Relaxed structures from a DFT study of interstitial O near the interface of amorphous SiO2 on amorphous InGaZnO4

They can include metastable forms and reference structures, such as a clean host or a free molecule. Learned potentials proposed many of the starting structures, and made any amorphous part.

A periodic cell (Ga40In40O301Si70Zn40), relaxed in HSE06:
491
Lattice="11 11 0 -11 11 0 0 0 26.3236" pbc="T T T"
O 4.743 10.293 0.039
Si -1.711 10.047 0.071
O -6.313 10.28 0.086
O -3.404 9.936 0.151
Si 9.336 10.042 0.154
O 7.678 10.065 0.186
O -1.266 11.518 0.378
O -4.311 12.844 0.41
O 6.712 12.872 0.386
Zn 0.42 5.807 0.521
O 1.566 7.462 0.539
O 4.65 14.738 0.549
O 1.568 18.405 0.525
O 1.908 2.382 0.628
O 9.902 11.518 0.598
Zn -2.21 13.097 0.601
Zn 8.762 13.127 0.584
O -6.426 14.607 0.646
Zn 0.414 16.741 0.563
O -9.026 10.324 0.71
Ga 6.245 11.138 0.726
O 2.179 13.467 0.717
O 2.107 10.407 0.816
Ga -4.763 11.113 0.754
In -5.598 5.759 0.919
O -1.48 6.015 0.933
O -1.479 17.003 1.006
In 5.483 5.75 1.138
O -4.338 7.401 1.093
O -1.012 9.023 1.147
O 6.671 7.504 1.153
O -1.021 19.96 1.172
In -10.166 11.792 1.573
Zn 2.773 3.737 1.826
In -2.371 7.566 1.84
Ga 0.945 8.716 1.908
Ga 0.937 19.596 1.933
Zn 2.969 14.862 1.988
In -2.397 18.483 2.01
O 0.946 4.71 2.121
O -2.015 3.191 2.166
In 1.893 11.985 2.193
O -1.969 14.196 2.167
O 1.035 15.702 2.184
O -4.889 10.619 2.491
O 6.032 10.791 2.489
O 4.006 5.41 2.567
Zn -6.426 9.371 2.728
O 4.297 16.402 2.669
O -8.316 8.487 2.833
Zn 4.611 9.38 2.751
Ga -0.394 3.636 2.856
O 2.715 8.476 2.86
Ga -0.34 14.585 2.851
O -4.383 16.007 2.937
O -0.009 7.462 3.072
O 0.729 10.241 3.13
O -0.064 18.436 3.113
O 0.63 21.212 3.065
O 0.374 1.993 3.191
O -5.149 13.576 3.219
O 5.953 13.845 3.197
O 3.492 10.939 3.347
O -7.448 10.97 3.336
O 0.431 12.99 3.287
Zn -3.268 13.649 3.447
O 3.104 13.53 3.455
Zn 7.808 13.532 3.517
O -2.809 8.511 3.615
O -7.802 14.09 3.638
Ga -6.119 15.09 3.649
Zn 3.645 6.965 3.726
O 8.209 8.656 3.687
O -3.561 16.931 3.663
Zn 3.627 18.005 3.742
Zn 0.858 5.876 3.832
Zn -3.465 10.295 3.83
Ga 5.526 15.521 3.807
O -3.985 5.59 3.911
Zn 7.404 10.364 3.868
Zn 0.786 16.865 3.907
In 5 12.211 4.026
Ga -8.795 10.014 4.072
In -5.871 11.944 4.132
Ga 2.224 9.854 4.168
O -2.474 11.921 4.224
O -5.885 8.179 4.29
O 5.129 8.191 4.278
O 8.547 11.893 4.277
O -0.643 4.525 4.499
O -0.627 15.502 4.499
In -0.389 11.634 4.63
In -0.37 0.7 4.695
Zn -4.15 7.403 4.798
In -1.031 8.141 4.756
In -1.021 19.234 4.796
Zn 6.862 7.533 4.895
O 2.393 17.15 4.934
O 2.395 6.155 4.973
Ga -8.395 13.25 5.134
Ga 2.535 13.206 5.188
O 6.127 10.896 5.272
O -9.284 11.648 5.327
In -2.594 4.963 5.402
O -4.691 10.743 5.351
O 1.713 11.559 5.406
O -6.17 15.676 5.423
In -2.538 16.005 5.378
O -3.654 14.262 5.523
O 4.749 15.598 5.471
O -8.467 9.096 5.636
O 7.286 14.19 5.596
O 2.621 9.028 5.726
O -0.587 9.869 5.691
O -0.434 20.91 5.741
O -2.426 6.972 5.812
O -2.428 18.009 5.814
O -6.732 12.836 5.872
O 4.234 12.891 5.918
Zn -5.931 9.25 6.003
Zn 5.021 9.328 5.984
O 0.178 7.057 6.135
O 0.178 18.061 6.121
O -0.89 1.935 6.323
O 1.907 3.566 6.331
Ga 3.198 4.998 6.291
In -3.034 12.281 6.331
O -0.879 12.872 6.307
O 1.866 14.579 6.264
Zn -0.123 14.666 6.347
Ga 3.136 16.009 6.295
Zn -0.096 3.719 6.371
In 7.933 12.301 6.392
Ga 1.897 7.523 6.523
Ga 1.891 18.589 6.485
Ga -5.282 14.602 6.694
Ga 5.631 14.554 6.762
O -4.745 7.963 7.011
O 6.233 7.997 6.972
In -9.003 10.53 7.204
O -1.545 4.825 7.298
In 2.01 10.499 7.273
O -1.514 15.839 7.288
O 2.989 17.437 7.423
O 3.007 6.388 7.464
Ga -0.987 6.665 7.534
O -6.756 10.17 7.526
O 8.181 10.547 7.453
O -4.828 12.893 7.522
Zn -0.972 9.869 7.591
O 4.241 10.17 7.581
O -2.836 10.618 7.593
Ga -6.464 12.001 7.63
O 6.121 12.869 7.617
Ga -0.949 17.664 7.55
Zn -0.951 20.869 7.618
O -4.402 4.923 7.692
Ga 4.502 11.99 7.654
O -4.361 15.972 7.659
Ga -3.473 8.915 7.91
Ga 7.533 8.89 7.899
O -6.944 14.899 7.864
O 3.985 14.932 7.913
O -8.239 12.279 8.146
O 1.599 8.636 8.198
O 2.744 12.284 8.189
O 1.601 19.666 8.171
O -1.787 8.17 8.258
Zn -0.623 12.674 8.343
O -1.774 19.162 8.262
Zn -0.629 1.697 8.355
Ga 2.402 3.045 8.38
Zn -5.251 6.654 8.43
Zn 5.721 6.659 8.404
O -10.665 11.029 8.435
O 0.32 10.997 8.445
O -2.484 13.287 8.43
O 8.483 13.246 8.453
Ga 2.403 14.043 8.475
Ga -3.034 4.045 8.62
Ga -3.016 15.076 8.604
O 0.565 3.287 8.735
O 0.57 14.28 8.748
O 0.362 6.194 8.806
O 0.386 17.193 8.818
Ga -4.135 12.503 9.33
In 2.305 6.985 9.411
Ga 6.799 12.502 9.421
In 2.314 18.009 9.388
O -6.635 7.662 9.509
O 4.367 7.656 9.508
O -4.162 9.117 9.625
O 6.855 9.149 9.604
O -5.927 11.747 9.59
Ga -0.209 4.7 9.667
In 4.755 9.636 9.729
In -6.247 9.651 9.666
O 5.031 11.728 9.683
Ga -0.199 15.698 9.675
Zn -6.166 15.081 9.795
Zn 4.833 15.115 9.841
O -2.045 4.9 9.939
O -4.364 14.322 9.895
O 6.624 14.321 9.943
O -2.031 15.922 9.931
Zn 0.922 9.645 9.991
Zn 0.948 20.67 9.969
O -7.884 14.037 10.2
O 3.131 14.033 10.266
O -4.7 6.14 10.446
O -4.678 17.164 10.431
O 3.517 5.566 10.56
O 3.496 16.582 10.569
O -8.113 10.153 10.714
O 2.864 10.135 10.752
O 10.316 10.36 10.828
O -3.324 11.748 10.799
O 7.674 11.734 10.842
In -2.655 9.726 10.891
In 8.36 9.698 10.905
O -0.69 10.359 10.853
In -7.849 12.15 10.964
In 3.16 12.132 11.013
O 1.401 8.002 11.107
O 1.412 19.023 11.101
Ga -3.059 5.842 11.232
Ga -3.048 16.857 11.225
O 0.55 4.975 11.329
Ga 4.798 6.738 11.318
Ga -6.217 6.753 11.323
O 0.543 15.979 11.341
O -1.217 2.514 11.441
O -1.218 13.514 11.443
Zn 2.387 4.287 11.504
Zn 2.382 15.303 11.532
O -2.001 7.263 11.685
O -1.998 18.286 11.679
Ga -0.402 0.9 11.839
In -3.252 13.664 11.782
In 7.758 13.664 11.824
Ga -0.403 11.902 11.857
O 1.295 1.593 11.975
O 1.295 12.59 11.997
O -6.253 8.488 12.082
O 4.758 8.489 12.07
O -5.26 13.503 12.333
In 0.143 6.904 12.356
O 5.742 13.494 12.364
In 0.155 17.914 12.352
Zn -0.402 3.832 12.625
O -3.394 4.635 12.584
Zn -0.431 14.844 12.631
O -3.382 15.634 12.563
In -8.289 8.922 12.734
In 2.707 8.911 12.738
O -3.422 9.495 12.803
O 7.58 9.487 12.811
O -7.37 12.143 13.032
O 4.589 5.71 13.069
O 3.626 12.139 13.078
O 4.574 16.71 13.079
O 2.48 4.165 13.438
O 2.211 6.853 13.389
O -1.056 11.042 13.419
O 9.946 11.039 13.4
O 2.202 17.862 13.395
Zn -2.479 7.913 13.526
Ga -5.236 9.201 13.533
Ga 5.765 9.196 13.537
Si -5.864 12.546 13.521
O 2.468 15.173 13.463
Zn -2.47 18.909 13.54
Si 5.136 12.54 13.555
O -0.739 5.489 13.658
O -0.586 8.382 13.702
O -5.061 11.137 13.665
O 5.942 11.131 13.687
Zn -3.08 11.206 13.745
Zn 7.923 11.204 13.736
O -0.748 16.505 13.66
O -0.576 19.387 13.699
O -9.614 10.14 13.756
O 1.382 10.124 13.765
Si 3.14 5.614 13.889
In -5.013 15.228 13.884
In 5.968 15.23 13.894
Si 3.128 16.623 13.904
In 1.936 2.055 13.982
O -2.759 13.097 13.997
In 1.923 13.066 14.001
O 8.252 13.092 14.007
Si -0.148 20.879 14.144
O -0.115 2.673 14.154
Si -0.152 9.872 14.152
O -0.128 13.684 14.156
O -4.308 7.788 14.419
O 6.689 7.781 14.417
O -6.901 9.222 14.526
O 4.101 9.213 14.527
O 5.138 13.548 14.788
O -5.867 13.55 14.757
Si -1.509 2.537 14.978
Si -1.524 13.538 14.974
Si -1.223 5.444 15.197
Si -1.232 16.444 15.199
O -2.323 6.633 15.424
O -2.325 17.641 15.43
O -1.886 4.014 15.538
O -4.633 5.321 15.515
O 3.439 5.62 15.477
O -1.906 15.017 15.531
O -4.628 16.317 15.512
O 3.423 16.633 15.493
Si -3.968 6.738 15.626
Si -3.972 17.738 15.628
O -0.637 10.016 15.708
O -0.637 21.023 15.699
O -8.85 12.992 15.95
O 2.121 12.991 15.97
O 0.055 5.677 16.139
Si -6.925 9.686 16.091
Si 4.072 9.678 16.094
O 0.042 16.659 16.15
O -1.271 1.534 16.217
O -1.28 12.534 16.212
O -5.609 10.598 16.296
O 5.396 10.575 16.314
O -8.24 10.5 16.524
O 2.758 10.498 16.516
O -3.099 10.761 16.505
O 7.906 10.759 16.516
Si -1.492 10.997 16.661
Si 9.512 10.997 16.661
Si 3.613 5.105 17.006
Si 3.594 16.11 17.02
O -4.325 7.393 17.055
O 6.669 7.398 17.053
O -6.754 8.448 17.098
O 4.23 8.439 17.102
Si -8.509 11.993 17.132
Si 2.478 11.983 17.139
O -6.586 14.728 17.068
O 4.391 14.73 17.078
Si -4.485 11.179 17.273
Si 6.518 11.173 17.282
O -4.678 12.777 17.432
O 6.314 12.771 17.421
O 2.116 4.947 17.624
Si 0.599 5.498 17.633
O 2.097 15.957 17.642
Si 0.574 16.492 17.649
Si -5.72 7.485 17.872
Si 5.276 7.487 17.876
Si 4.958 13.512 17.944
O 4.476 6.097 17.959
O -7.204 12.411 18.014
O 3.79 12.401 18.008
Si -6.033 13.521 17.955
O 4.467 17.102 17.962
O -1.055 10.74 18.184
O 9.958 10.742 18.181
O -9.719 11.943 18.2
O 1.278 11.916 18.216
O 0.573 6.977 18.294
O 0.531 17.976 18.3
O -0.381 4.522 18.48
O -0.407 15.52 18.504
O -4.549 10.521 18.749
O 6.465 10.53 18.769
Si -0.051 0.697 19.039
Si -0.065 11.69 19.048
O -0.902 2.049 19.286
O -5.259 8.055 19.325
O 5.742 8.064 19.326
O -0.917 13.042 19.282
O -5.668 14.088 19.434
O 5.334 14.066 19.425
O 2.599 8.076 19.627
O 2.568 19.079 19.611
Si -0.654 3.562 19.747
Si 1.146 7.369 19.734
Si 1.12 18.363 19.735
Si -0.674 14.549 19.767
Si -5.147 9.576 19.906
Si 5.863 9.58 19.92
O -6.677 9.919 20.333
O 4.336 9.931 20.35
O -10.68 11.02 20.446
O 3.095 15.01 20.424
O 3.111 4.031 20.466
O 0.158 8.398 20.488
O 0.299 11.024 20.464
O 0.141 19.389 20.509
O -1.918 4.088 20.639
O 1.313 6.03 20.608
O 1.302 17.014 20.591
O 0.638 3.521 20.705
O 0.63 14.498 20.707
Si -6.31 14.838 20.69
Si 4.669 14.816 20.668
O -1.919 15.054 20.692
O 5.281 5.335 20.904
Si -7.688 8.786 20.868
Si 3.328 8.795 20.886
O 5.26 16.312 20.881
Si 1.757 4.578 21.12
Si 1.751 15.56 21.098
O -4.297 9.738 21.258
Si 0.608 9.712 21.332
O 6.709 9.724 21.282
Si 0.607 20.713 21.328
O -6.977 7.609 21.739
O -8.83 9.542 21.724
O 2.173 9.55 21.727
O 4.053 7.633 21.767
O -6.074 13.975 22.033
O 4.895 13.954 22.017
Si -6.004 6.366 22.073
Si 5.017 6.381 22.105
Si -2.239 3.935 22.213
Si -2.21 14.946 22.28
O -4.551 6.946 22.421
O 6.468 6.948 22.486
O 7.472 14.012 22.468
O -3.513 14.051 22.577
O 1.899 4.706 22.719
O -0.189 9.796 22.712
O 1.914 15.685 22.69
O -0.188 20.836 22.705
O -2.114 8.006 22.808
Si -4.264 10.338 22.777
Si 6.743 10.333 22.799
O -4.931 11.806 22.849
O 6.043 11.79 22.863
O -2.102 19.051 22.919
O -0.926 3.367 22.952
O -2.498 5.375 22.96
Si -4.932 13.4 23.014
Si 6.063 13.387 22.968
O -0.89 14.38 23.018
O -2.447 16.415 22.967
O -2.682 10.569 23.084
O 8.32 10.611 23.098
Si -3.16 6.851 23.187
Si -3.133 17.862 23.25
O 4.353 5.532 23.345
O 4.364 16.521 23.331
Si -1.584 9.438 23.389
Si 9.435 9.503 23.426
O -4.929 9.353 23.849
Si 2.913 5.021 23.919
O 6.12 9.352 23.898
Si 2.918 16.005 23.892
Si -0.474 3.382 24.504
O -5.31 13.794 24.539
O 5.765 13.844 24.497
Si -0.475 14.418 24.586
O 0.701 2.284 24.668
O 2.363 17.278 24.736
O 2.936 3.636 24.789
O 2.374 6.279 24.796
O -3.414 6.879 24.795
O 0.703 13.341 24.842
O 2.961 14.634 24.768
O -3.399 17.876 24.857
O -1.338 9.363 24.973
O -1.245 20.551 25.004
O -0.152 4.868 25.11
O -8.153 9.01 25.057
O 2.855 9.024 25.101
O -8.071 11.851 25.088
O 2.941 11.869 25.106
O -0.151 15.908 25.166
Si 2.182 2.297 25.344
O -1.868 3.079 25.309
O -1.902 14.15 25.348
Si 2.221 13.324 25.422
In -2.307 5.221 25.591
In -4.806 8.407 25.619
In 6.166 8.372 25.653
In -2.367 16.203 25.706
Si 2.76 18.511 25.707
Si 2.796 7.521 25.76
Si -7.886 10.413 25.877
Si 3.141 10.436 25.892
Si -5.144 14.146 26.113
Si 5.937 14.19 26.061
O -6.685 7.228 26.178
O 4.34 7.222 26.238
O -4.121 4.514 26.275
O -4.247 15.517 26.256

A periodic cell (Ga40In40O301Si70Zn40, charge -1, net moment 1 μB), relaxed in HSE06:
491
Lattice="11 11 0 -11 11 0 0 0 26.3236" pbc="T T T"
O 7.62 10.041 0.038
Si -1.685 10.08 0.09
Si 9.3 10.072 0.139
O -3.374 10.005 0.166
O -1.22 11.542 0.411
O -4.254 12.959 0.401
O 6.747 12.958 0.388
O 1.505 7.494 0.455
O 9.774 11.534 0.492
O 4.661 14.787 0.546
O 1.531 18.552 0.526
Zn -2.112 2.156 0.562
Zn 0.437 5.782 0.564
Zn -2.139 13.14 0.601
O -6.318 14.77 0.606
Zn 0.423 16.834 0.59
O 2.16 2.531 0.716
Ga -4.71 11.218 0.705
Ga 6.334 11.213 0.684
O 2.185 13.487 0.709
O -8.773 10.526 0.812
O 2.15 10.474 0.767
O -1.456 17.264 0.808
In -5.6 5.832 0.923
In 5.467 5.86 0.979
O -1.469 6.036 0.954
O -4.324 7.469 1.117
O -1.019 9.032 1.16
O 6.25 7.98 1.292
O -1.149 20.024 1.27
In -2.352 7.558 1.915
Ga 0.855 8.649 1.926
In -2.67 18.522 1.867
Ga 0.828 19.677 1.947
Zn 3.035 3.882 1.96
Zn 3.028 14.836 1.953
O -3.732 16.593 2.122
O -1.927 3.23 2.16
O 1.046 4.743 2.187
In -9.07 12.022 2.2
In 1.952 11.954 2.191
O -1.895 14.197 2.187
O 1.064 15.731 2.188
O -4.956 10.794 2.458
O 6.232 10.882 2.464
Zn 5.088 9.21 2.597
O 4.285 5.395 2.697
Zn -6.383 9.388 2.731
O 4.333 16.389 2.679
O 2.52 8.267 2.849
O -8.261 8.451 2.834
Ga -0.295 3.604 2.863
Ga -0.269 14.585 2.876
O -0.18 7.432 3.078
O 0.791 10.23 3.114
O 0.021 18.437 3.132
O 0.753 21.233 3.103
O 3.672 10.721 3.221
O -4.984 13.827 3.234
O 6.003 13.818 3.211
O 0.453 2 3.312
O 0.506 12.996 3.317
O -7.481 10.929 3.381
O 3.175 13.419 3.387
O -7.872 13.524 3.441
Zn 7.861 13.461 3.401
Zn -3.117 13.506 3.467
Zn 3.654 6.971 3.743
O 8.116 8.49 3.718
O -2.849 8.552 3.667
Zn 3.676 17.986 3.747
Zn -3.569 10.318 3.814
Ga -5.479 15.498 3.794
Ga 5.572 15.491 3.799
O -3.97 5.607 3.914
Zn 0.805 5.922 3.878
Zn 7.513 10.301 3.884
Zn 0.839 16.867 3.925
Ga 2.357 9.717 4.038
In 5.05 12.119 3.962
In -5.955 12.193 4.032
Ga -8.755 9.812 4.134
O -2.405 11.835 4.219
O -5.853 8.217 4.28
O 5.115 8.197 4.29
O 8.582 11.873 4.255
O -4.135 16.635 4.288
O -0.631 4.509 4.505
O -0.632 15.503 4.514
In -0.309 11.593 4.632
In -0.349 0.615 4.654
In -1.069 8.174 4.808
In -1.048 19.124 4.756
Zn -4.158 7.394 4.852
O 2.399 6.118 4.965
Zn 6.826 7.436 5.031
O 2.45 17.131 4.955
Ga 2.587 13.182 5.143
Ga -8.446 13.181 5.171
O -4.79 10.888 5.265
O 6.205 10.864 5.263
In -2.57 4.936 5.362
O -9.288 11.549 5.403
O 1.786 11.543 5.352
In -2.563 15.918 5.446
O -6.306 15.45 5.458
O 4.775 15.57 5.459
O -3.67 14.135 5.626
O 7.304 14.184 5.627
O -8.379 9.016 5.713
O 2.637 9.002 5.69
O -0.465 9.847 5.742
O -0.527 20.831 5.691
O -2.418 6.943 5.843
Zn 5.034 9.337 5.949
O -6.778 12.796 5.916
O 4.286 12.853 5.863
O -2.341 17.934 5.917
Zn -5.915 9.327 5.978
O 0.186 7.029 6.116
O 0.219 18.022 6.115
O 1.889 14.547 6.208
O -0.888 1.854 6.321
O 1.863 3.521 6.291
Zn -0.13 3.645 6.331
Ga 3.135 4.949 6.301
In -3.053 12.219 6.337
O -0.867 12.833 6.303
Zn -0.103 14.626 6.33
Ga 3.166 15.963 6.298
In 7.935 12.264 6.357
Ga 1.91 7.509 6.499
Ga 1.919 18.519 6.523
Ga -5.333 14.516 6.75
Ga 5.668 14.52 6.734
O -4.766 7.953 6.978
O 6.247 7.969 6.987
In 1.986 10.477 7.197
O -1.549 4.785 7.292
In -8.991 10.483 7.251
O -1.515 15.763 7.328
O 3.002 6.36 7.457
Ga -0.983 6.621 7.514
O -2.83 10.519 7.498
O 8.167 10.548 7.501
O 3.013 17.366 7.465
Ga -0.99 17.649 7.497
Zn -0.962 9.828 7.619
O -6.739 10.141 7.571
O 4.255 10.15 7.552
Ga 4.499 11.972 7.608
O -4.872 12.83 7.605
O 6.126 12.834 7.608
Zn -0.964 20.836 7.576
O -4.431 4.91 7.713
Ga -6.499 11.966 7.661
O -4.397 15.907 7.684
Ga -3.47 8.844 7.91
Ga 7.54 8.875 7.922
O -6.999 14.863 7.924
O 3.989 14.87 7.893
O 2.742 12.249 8.14
O 1.612 8.621 8.173
O -8.257 12.237 8.225
O 1.614 19.623 8.193
Zn -0.641 1.651 8.343
O -1.778 8.121 8.27
Zn -0.63 12.648 8.328
O -1.771 19.151 8.295
Zn -5.314 6.626 8.391
Zn 5.716 6.622 8.41
O -10.686 10.972 8.441
O 0.331 10.976 8.448
Ga 2.389 3.004 8.462
O -2.506 13.215 8.454
O 8.483 13.235 8.457
Ga 2.401 13.999 8.46
Ga -3.033 4.034 8.603
Ga -3.022 15.014 8.608
O 0.573 14.256 8.727
O 0.56 3.243 8.766
O 0.366 6.158 8.793
O 0.36 17.182 8.792
In 2.296 6.968 9.396
Ga -4.178 12.471 9.389
Ga 6.802 12.482 9.394
In 2.292 17.965 9.407
O -6.646 7.634 9.517
O 4.361 7.638 9.506
O -4.153 9.106 9.616
O 6.837 9.119 9.619
Ga -0.216 15.685 9.637
Ga -0.216 4.675 9.665
In -6.248 9.615 9.711
In 4.739 9.625 9.684
O -5.962 11.705 9.684
O 5.02 11.713 9.678
Zn -6.177 15.065 9.827
Zn 4.829 15.085 9.812
O -2.05 4.887 9.936
O -4.373 14.293 9.929
O 6.619 14.299 9.938
O -2.048 15.87 9.944
Zn 0.938 9.645 9.971
Zn 0.914 20.634 9.973
O -7.887 14.014 10.267
O 3.119 14.004 10.251
O -4.698 6.133 10.448
O -4.696 17.133 10.441
O 3.496 5.56 10.573
O 3.5 16.548 10.571
O -8.139 10.113 10.756
O 2.863 10.117 10.753
O -3.332 11.712 10.837
O 7.658 11.725 10.835
In -2.649 9.684 10.901
In 8.343 9.703 10.898
O -0.688 10.331 10.857
O 10.305 10.345 10.857
In -7.847 12.111 10.996
In 3.177 12.112 11.011
O 1.391 7.992 11.096
O 1.386 18.992 11.099
Ga -3.061 5.834 11.224
Ga -3.059 16.824 11.223
O 0.533 4.968 11.334
Ga -6.216 6.727 11.322
Ga 4.784 6.733 11.317
O 0.533 15.958 11.313
O -1.227 2.497 11.452
Zn 2.37 4.287 11.529
O -1.221 13.484 11.451
Zn 2.368 15.274 11.518
O -2.01 7.264 11.684
O -2.009 18.248 11.688
In -3.251 13.647 11.8
In 7.744 13.655 11.802
Ga -0.408 0.887 11.857
Ga -0.402 11.875 11.857
O 1.29 1.569 11.999
O 1.297 12.562 11.997
O -6.252 8.471 12.075
O 4.744 8.471 12.083
In 0.132 17.894 12.346
In 0.135 6.905 12.352
O -5.263 13.495 12.359
O 5.733 13.494 12.366
Zn -0.434 3.836 12.623
O -3.388 4.625 12.58
Zn -0.424 14.826 12.613
O -3.385 15.618 12.579
In -8.306 8.908 12.724
In 2.698 8.908 12.73
O -3.427 9.474 12.812
O 7.573 9.479 12.81
O 4.58 5.699 13.076
O -7.378 12.135 13.067
O 3.626 12.13 13.08
O 4.571 16.698 13.084
O 2.202 6.853 13.389
O -1.058 11.026 13.429
O 9.939 11.033 13.424
O 2.196 17.848 13.382
O 2.469 4.168 13.464
Zn -2.486 7.896 13.539
Ga -5.244 9.19 13.53
Ga 5.753 9.194 13.534
Si -5.869 12.535 13.544
O 2.463 15.159 13.453
Zn -2.488 18.898 13.53
Si 5.135 12.536 13.556
O -0.756 5.496 13.659
O -0.594 8.371 13.723
O -5.063 11.125 13.668
O 5.942 11.127 13.676
Zn -3.082 11.191 13.737
Zn 7.921 11.197 13.747
O -0.725 16.481 13.667
O -0.594 19.372 13.703
O -9.626 10.111 13.773
O 1.377 10.11 13.778
Si 3.133 5.619 13.897
In -5.024 15.217 13.889
In 5.973 15.22 13.89
Si 3.119 16.611 13.895
In 1.924 2.06 13.996
O -2.761 13.082 14.004
In 1.919 13.052 13.996
O 8.244 13.093 14.011
O -0.124 2.685 14.152
Si -0.156 9.861 14.17
O -0.129 13.676 14.152
Si -0.16 20.86 14.156
O -4.328 7.774 14.423
O 6.668 7.779 14.42
O -6.913 9.222 14.517
O 4.086 9.23 14.533
O -5.867 13.538 14.781
O 5.14 13.54 14.791
Si -1.516 2.541 14.977
Si -1.525 13.536 14.97
Si -1.232 5.449 15.2
Si -1.235 16.437 15.197
O -2.34 6.632 15.432
O -2.337 17.631 15.401
O -1.889 4.017 15.546
O -4.642 5.308 15.518
O 3.433 5.648 15.485
O -1.912 15.012 15.527
O -4.64 16.312 15.515
O 3.394 16.632 15.489
Si -3.987 6.728 15.631
Si -3.98 17.731 15.621
O -0.63 10.022 15.732
O -0.649 21.008 15.713
O -8.885 13.002 15.969
O 2.123 12.989 15.965
O 0.048 5.698 16.135
Si -6.936 9.692 16.079
Si 4.064 9.703 16.096
O -1.259 1.538 16.212
O -1.274 12.545 16.216
O 0.012 16.668 16.176
O -5.612 10.593 16.288
O 5.372 10.63 16.291
O -8.243 10.515 16.517
O -3.097 10.77 16.494
O 7.892 10.793 16.478
O 2.746 10.504 16.553
Si -1.492 11.013 16.67
Si 9.503 11.005 16.655
Si 3.608 5.13 17.012
Si 3.567 16.116 17.017
O -4.348 7.384 17.059
O 6.685 7.39 17.054
O -6.774 8.452 17.085
O 4.264 8.469 17.104
Si -8.524 11.999 17.142
O -6.602 14.746 17.069
O 4.371 14.741 17.069
Si 2.467 12 17.155
Si -4.488 11.187 17.255
Si 6.508 11.209 17.254
O -4.689 12.784 17.406
O 6.304 12.804 17.424
O 2.108 4.978 17.627
Si 0.592 5.529 17.63
O 2.074 15.95 17.646
Si 0.56 16.516 17.671
Si -5.747 7.492 17.87
Si 5.295 7.502 17.877
Si -6.037 13.531 17.94
O 4.476 6.121 17.96
O -7.213 12.426 18.011
O 3.778 12.424 18.025
Si 4.945 13.538 17.95
O 4.433 17.114 17.96
O -1.076 10.799 18.205
O 9.927 10.763 18.183
O -9.726 11.921 18.219
O 1.255 11.97 18.225
O 0.569 7.012 18.285
O 0.565 18.014 18.292
O -0.394 4.557 18.475
O -0.428 15.58 18.557
O -4.542 10.533 18.733
O 6.471 10.542 18.724
Si -0.077 0.712 19.044
Si -0.083 11.748 19.071
O -0.913 2.079 19.268
O -5.283 8.077 19.315
O 5.772 8.082 19.322
O -0.928 13.103 19.342
O -5.643 14.098 19.41
O 5.323 14.118 19.42
O 2.607 8.114 19.603
O 2.593 19.137 19.613
Si -0.646 3.588 19.741
Si 1.16 7.397 19.722
Si 1.154 18.404 19.728
Si -0.693 14.616 19.83
Si -5.137 9.596 19.896
Si 5.894 9.607 19.898
O -6.652 9.972 20.346
O 4.37 9.953 20.338
O 3.133 4.044 20.414
O 0.178 8.422 20.49
O -10.736 11.043 20.463
O 0.29 11.055 20.473
O 3.081 14.981 20.473
O 0.16 19.41 20.506
O 1.338 6.044 20.574
O 1.36 17.051 20.569
O 0.669 3.525 20.661
O -1.876 4.128 20.667
Si -6.292 14.854 20.662
Si 4.668 14.859 20.677
O 0.613 14.564 20.762
O -1.927 15.155 20.764
O 5.292 5.352 20.874
Si -7.678 8.85 20.878
Si 3.346 8.825 20.863
O 5.198 16.379 20.866
Si 1.782 4.586 21.08
Si 1.76 15.604 21.13
O -4.253 9.74 21.228
O 6.776 9.803 21.227
Si 0.626 9.74 21.331
Si 0.593 20.739 21.339
O 4.058 7.649 21.729
O -8.834 9.608 21.713
O 2.198 9.593 21.701
O -6.962 7.686 21.762
O -6.058 13.99 22.003
O 4.961 14.021 22.022
Si -6.005 6.424 22.08
Si 5.021 6.399 22.075
Si -2.173 3.99 22.25
O -4.523 6.95 22.394
O 6.48 6.953 22.445
Si -2.221 15.002 22.354
O 7.539 14.066 22.502
O -3.507 14.073 22.602
O 1.924 4.695 22.673
O -0.151 9.812 22.723
Si -4.219 10.353 22.744
O 1.917 15.792 22.716
O -0.197 20.821 22.718
O -2.1 8.053 22.812
Si 6.756 10.376 22.761
O -4.91 11.811 22.79
O 6.11 11.856 22.837
O -2.103 19.029 22.936
O -0.845 3.434 22.978
O -2.451 5.434 22.983
Si -4.933 13.4 22.992
Si 6.12 13.449 22.978
O -0.875 14.447 23.041
O -2.641 10.616 23.05
Si -3.149 6.899 23.195
O 8.319 10.577 23.166
O -2.504 16.427 23.165
O 4.359 5.561 23.314
Si -3.197 17.922 23.328
Si -1.557 9.478 23.393
O 4.369 16.597 23.351
Si 9.445 9.47 23.475
O -4.854 9.354 23.815
O 6.005 9.381 23.754
Si 2.901 5.093 23.881
Si 2.918 16.105 23.928
Si -0.432 3.463 24.549
O -5.339 13.748 24.518
O 5.79 13.903 24.497
O 2.313 6.408 24.629
Si -0.415 14.454 24.6
O 0.738 2.385 24.808
O 2.946 3.763 24.816
O -3.418 6.94 24.798
O 0.747 13.356 24.805
O 2.962 14.727 24.791
O 2.386 17.39 24.771
O -3.518 18.03 24.918
O -1.324 9.417 24.979
O -1.214 20.445 25.042
O -0.111 4.954 25.133
O -8.154 9.135 25.079
O 2.88 9.101 25.068
O 2.995 11.949 25.061
O -8.006 11.979 25.073
O -0.058 15.928 25.182
O -1.861 3.193 25.301
Si 2.245 2.407 25.424
Si 2.254 13.38 25.415
O -1.835 14.188 25.366
In -2.3 5.291 25.601
In -4.791 8.49 25.639
In 6.023 8.563 25.591
In -2.306 16.268 25.619
Si 2.728 7.581 25.674
Si 2.753 18.64 25.741
Si -7.8 10.544 25.859
Si 3.176 10.517 25.857
Si -5.081 14.238 26.041
O -4.22 15.623 26.012
O 4.265 7.206 26.126
Si 5.962 14.253 26.065
O -6.697 7.344 26.235
O -4.133 4.604 26.271
O -6.185 10.373 26.266
O 4.787 10.398 26.305
